Relaxed surfaces of NdSc3KNbAg6O12 (P312)

Miller indices refer to the conventional cell with roughly a = 5.8 Å, c = 12.5 Å. A slab's termination, or an adsorbate's site, needn't be the most stable one. Unless it was free, the lattice is the bulk crystal's, which may come from another functional.

A (11-20) slab (24 Ag, 4 K, 4 Nb, 4 Nd, 48 O and 12 Sc atoms), relaxed in r2SCAN with the first 32 atoms held:
96
Lattice="10.032 0 0 0 12.5057 0 0 0 26.7819" pbc="T T F"
O 0.081 5.141 11.441
Nd 1.672 0 11.943
Sc 5.016 0 11.943
Sc 8.36 0 11.943
Nb 1.672 6.253 11.943
K 5.016 6.253 11.943
Sc 8.36 6.253 11.943
O 0.081 7.365 12.445
Ag 10.008 9.409 12.74
O 6.687 11.454 12.725
Ag 3.21 9.409 13.013
Ag 6.846 9.409 12.971
O 3.503 11.454 12.999
O 9.874 11.454 13.001
O 2.902 7.365 13.07
O 7.049 7.365 13.21
O 2.033 5.141 13.572
O 7.918 5.141 13.712
O 4.858 1.052 13.781
O 8.52 1.052 13.783
Ag 1.83 3.097 13.811
Ag 8.226 3.097 13.768
Ag 4.992 3.097 14.042
O 1.671 1.052 14.057
O 5.097 5.141 14.337
Sc 0 0 14.839
Sc 3.344 0 14.839
Nd 6.688 0 14.839
K 0 6.253 14.839
Sc 3.344 6.253 14.839
Nb 6.688 6.253 14.839
O 5.097 7.365 15.341
O 7.759 5.388 7.925
O 4.784 0.868 7.987
O 2.163 5.335 7.954
O 8.505 1.199 8.205
Ag 8.155 3.263 8.16
Ag 1.881 3.326 8.258
Ag 4.912 2.881 8.425
O 1.667 1.281 8.508
K 0.02 6.579 8.503
Nd 6.68 0.016 8.928
O 5.098 4.871 8.948
Sc 3.279 0.211 9.106
Sc 0.017 0.335 9.124
Nb 6.645 6.002 9.244
Sc 3.377 6.056 9.181
O 5.2 7.366 9.249
Ag 5.036 9.385 9.804
O 1.654 11.487 9.764
O 8.542 11.461 10.037
O 7.892 7.314 10.149
O 4.836 11.433 10.083
Ag 1.876 9.449 10.177
Ag 8.202 9.403 10.229
O 2.073 7.363 10.313
O 7.033 5.053 10.881
O 6.68 0.958 11.034
O 3.515 1.058 10.951
O 9.867 1.095 10.984
Ag 6.834 3.001 10.965
Ag 3.24 3.092 10.995
O 2.951 5.118 10.963
Ag 10.016 3.138 11.135
Ag 5 9.368 15.647
O 1.664 11.548 15.748
O 7.967 7.387 15.819
Ag 8.256 9.414 15.787
Ag 1.818 9.504 15.817
O 4.851 11.41 15.798
O 8.531 11.448 15.831
O 2.017 7.453 15.901
O 7.089 5.143 16.469
Ag 3.186 3.103 16.553
Ag 6.892 3.056 16.604
O 2.876 5.192 16.633
O 3.526 1.044 16.745
O 9.852 1.073 16.699
O 6.67 1.018 17.018
Ag 0.02 3.12 16.977
O 0.183 5.14 17.533
Nb 1.629 6.504 17.538
Sc 8.393 6.449 17.601
Sc 5.033 12.17 17.658
Sc 8.295 12.295 17.676
O 0.082 7.635 17.834
Nd 1.664 12.489 17.854
K 5.036 5.926 18.279
O 6.683 11.224 18.274
Ag 9.928 9.625 18.357
Ag 6.897 9.179 18.524
Ag 3.139 9.243 18.622
O 3.489 11.307 18.577
O 7.179 7.171 18.827
O 9.801 11.638 18.795
O 2.743 7.118 18.856

A (10-10) slab (18 Ag, 3 K, 3 Nb, 3 Nd, 36 O and 9 Sc atoms), relaxed in r2SCAN with the first 24 atoms held:
72
Lattice="5.792 0 0 0 12.5057 0 0 0 29.2536" pbc="T T F"
O 1.84 1.052 12.796
O 3.952 11.454 12.796
Sc 0 0 12.956
Sc 0 6.253 12.956
Ag 1.826 3.097 13.089
Ag 3.967 9.409 13.089
O 1.769 5.141 13.397
O 4.023 7.365 13.397
O 4.525 5.141 14.266
O 1.267 7.365 14.266
Ag 4.764 3.097 14.47
Ag 1.028 9.409 14.47
Nd 2.896 0 14.628
O 5.01 1.052 14.629
Nb 2.896 6.253 14.628
O 0.782 11.454 14.629
O 2.394 5.141 16.219
O 3.398 7.365 16.219
Sc 0 0 16.3
Ag 2.099 3.097 16.324
K 0 6.253 16.3
Ag 3.693 9.409 16.324
O 1.838 1.052 16.458
O 3.954 11.454 16.458
O 4.513 1.076 7.824
O 1.279 11.429 7.824
Sc 2.896 0 8.17
Ag 4.62 3.098 8.172
Ag 1.172 9.407 8.172
O 4.651 5.196 8.276
Sc 2.896 6.253 8.279
O 1.141 7.31 8.276
O 1.711 5.145 9.383
O 4.081 7.36 9.383
Nd 0 0 9.478
O 2.084 1.062 9.643
Nb 0 6.253 9.588
O 3.708 11.443 9.643
Ag 1.937 3.113 9.74
Ag 3.855 9.393 9.74
O 5.278 5.133 11.098
O 0.514 7.373 11.098
Ag 4.981 3.08 11.306
Ag 0.811 9.426 11.306
Sc 2.896 0 11.351
O 4.745 1.035 11.38
K 2.896 6.253 11.424
O 1.047 11.47 11.38
O 4.749 1.052 17.806
O 1.043 11.454 17.806
Sc 2.896 0 17.949
Ag 4.755 3.134 18.045
Ag 1.037 9.372 18.045
Sc 2.896 6.253 18.086
O 4.69 5.181 18.266
O 1.102 7.324 18.266
O 1.73 5.189 19.433
O 4.062 7.316 19.433
Ag 1.921 3.149 19.473
Ag 3.871 9.357 19.473
O 2.09 1.074 19.592
O 3.702 11.432 19.592
Nb 0 6.253 19.747
Nd 0 0 19.772
O 5.194 5.025 21.027
O 0.598 7.481 21.027
Sc 2.896 0 21.081
Ag 4.852 3.024 21.129
Ag 0.94 9.482 21.129
O 4.527 1.026 21.426
O 1.265 11.48 21.426
K 2.896 6.253 21.688

A (2-1-12) slab (24 Ag, 4 K, 4 Nb, 4 Nd, 48 O and 12 Sc atoms), relaxed in r2SCAN with the first 42 atoms held:
96
Lattice="10.032 0 0 0 13.7818 0 0 0 25.7185" pbc="T T F"
Ag 4.992 5.768 10.967
O 4.858 10.313 11.027
O 8.52 10.312 11.029
Ag 1.83 5.671 11.177
Ag 8.226 5.653 11.215
O 1.671 10.197 11.278
Nb 1.672 2.023 11.545
K 5.016 2.023 11.545
Sc 8.36 2.023 11.545
Sc 0 8.913 11.545
Sc 3.344 8.913 11.545
Nd 6.688 8.913 11.545
O 1.671 7.63 11.813
Ag 1.83 12.156 11.914
Ag 8.226 12.174 11.876
O 4.858 7.514 12.063
O 8.52 7.515 12.061
Ag 4.992 12.059 12.124
O 0.081 2.821 12.468
O 2.033 0.329 12.556
O 7.918 0.27 12.683
O 2.902 2.558 13.036
O 7.049 2.499 13.162
O 5.097 0.007 13.251
Ag 10.008 4.551 13.595
O 3.503 9.095 13.657
O 9.874 9.096 13.655
Ag 3.21 4.436 13.843
Ag 6.846 4.454 13.805
O 6.687 8.98 13.906
K 0 0.805 14.173
Sc 3.344 0.805 14.173
Nb 6.688 0.805 14.173
Nd 1.672 7.696 14.173
Sc 5.016 7.696 14.173
Sc 8.36 7.696 14.173
O 6.687 6.413 14.441
Ag 6.846 10.939 14.542
Ag 3.21 10.957 14.503
O 3.503 6.298 14.689
O 9.874 6.297 14.691
Ag 10.008 10.842 14.752
O 4.988 2.797 7.929
O 7.37 4.601 8.02
O 2.255 4.996 8.275
O 9.826 11.44 8.476
O 3.591 11.493 8.512
K 9.884 3.533 8.728
Ag 7.014 6.656 8.703
Ag 0.624 6.738 8.849
Ag 3.3 6.767 8.764
O 6.724 11.362 8.775
Nd 1.696 10.311 8.944
Nb 6.439 3.325 8.975
Sc 3.317 3.454 9.015
Sc 8.351 10.2 9.017
Sc 5.067 10.26 9.023
O 6.735 8.737 9.151
Ag 6.878 13.358 9.236
Ag 3.279 13.384 9.312
O 9.94 8.702 9.39
O 3.529 8.758 9.378
O 7.111 1.61 9.632
Ag 9.954 13.215 9.56
O 2.871 1.558 9.968
O 4.969 3.99 10.078
O 0.069 1.261 10.57
O 7.809 3.76 10.595
O 1.993 3.717 10.652
O 5.085 1.567 15.149
O 2.793 12.85 15.124
O 7.009 12.893 15.067
O 9.985 12.62 15.641
O 7.887 1.27 15.751
O 2.095 1.218 16.086
Ag 4.938 3.395 16.158
O 4.924 7.908 16.329
O 8.545 7.852 16.341
Ag 8.295 3.225 16.406
Ag 1.862 3.252 16.483
O 1.719 7.873 16.567
Sc 0.051 6.349 16.696
Sc 3.335 6.41 16.702
Sc 8.333 13.156 16.703
Nb 1.423 13.284 16.743
Nd 6.712 6.299 16.775
O 1.708 5.248 16.944
Ag 5.64 9.872 16.87
Ag 8.316 9.843 16.955
Ag 1.998 9.954 17.015
K 4.868 13.077 16.99
O 8.607 5.117 17.207
O 4.81 5.169 17.243
O 7.271 11.614 17.443
O 2.354 12.009 17.698
O 10.004 0.031 17.789

A (2-1-11) slab (24 Ag, 4 K, 4 Nb, 4 Nd, 48 O and 12 Sc atoms), relaxed in r2SCAN with the first 33 atoms held:
96
Lattice="10.032 0 0 5.016 12.8366 0 0 0 27.5775" pbc="T T F"
Sc 3.344 4.785 11.951
Nb 6.688 4.785 11.951
K 10.032 4.785 11.951
O 4.858 12.14 12.568
O 8.52 12.14 12.57
O 5.097 5.755 12.69
O 11.703 12.078 12.837
Ag 3.21 1.299 13.017
Ag 6.846 1.289 13.058
Ag 10.008 1.237 13.283
O 7.049 3.334 13.287
O 7.918 5.614 13.3
O 2.902 3.303 13.423
O 12.065 5.582 13.436
Ag 4.992 7.679 13.439
Nd 6.688 10.877 13.361
Sc 10.032 10.877 13.361
Sc 13.376 10.877 13.361
Ag 8.226 7.618 13.705
Ag 11.862 7.627 13.664
O 11.703 9.675 13.886
O 10.113 3.162 14.032
O 4.858 9.613 14.155
O 8.52 9.613 14.152
Nb 1.672 4.132 14.772
K 5.016 4.132 14.772
Sc 8.36 4.132 14.772
O 9.874 11.487 15.389
O 13.536 11.486 15.391
O 10.113 5.102 15.511
O 6.687 11.425 15.658
Ag 8.226 0.645 15.838
Ag 1.83 0.636 15.879
O 2.588 5.62 7.85
O 10.038 4.401 8.508
K 4.808 6.187 8.937
Nb 11.594 5.279 9.238
Sc 8.542 5.323 9.367
O 13.615 12.733 9.784
O 9.807 12.768 9.799
O 10.052 6.474 9.921
O 6.677 12.679 10.051
Ag 1.84 1.842 10.286
Ag 8.417 1.874 10.325
O 2.131 3.868 10.443
Ag 4.937 1.868 10.512
O 6.998 6.196 10.458
Nd 11.705 11.748 10.526
O 2.765 6.283 10.597
Sc 5.044 11.668 10.616
Sc 8.335 11.69 10.612
O 8.025 3.91 10.658
Ag 10.008 8.347 10.809
Ag 6.885 8.241 10.969
O 6.7 10.298 11.039
O 5.15 3.844 11.143
Ag 13.096 8.284 11.061
O 9.908 10.333 11.275
O 13.49 10.303 11.274
Ag 5.127 0.794 15.492
O 2.971 4.982 15.984
O 1.975 2.689 16.117
O 7.019 4.905 16.103
O 7.929 2.638 16.174
Sc 5.063 10.184 16.238
Nd 11.701 10.337 16.216
Ag 10.008 6.995 16.293
Sc 8.367 10.273 16.264
Ag 3.253 6.968 16.412
Ag 6.857 6.941 16.5
O 6.731 9.03 16.866
O 9.899 8.972 16.913
O 13.527 8.962 16.859
O 4.815 2.157 17.112
Sc 3.395 3.652 17.529
Nb 6.822 3.517 17.722
Ag 4.083 0.186 17.939
Ag 9.576 0 18.062
K 10.081 3.218 18.078
O 5.19 4.474 18.18
O 8.574 10.929 18.245
O 4.894 10.759 18.261
O 11.762 10.719 18.58
Ag 11.894 12.789 18.624
O 7.217 1.948 18.677
O 7.982 4.542 18.683
O 2.208 4.113 18.924
Ag 5.016 6.421 18.912
Sc 10.138 9.336 18.896
Sc 13.372 9.266 18.867
Ag 11.97 6.132 19.049
Nd 6.742 9.525 19.136
Ag 8.376 6.501 19.15
O 11.733 8.181 19.249
O 4.884 8.344 19.695
O 8.626 8.447 19.791
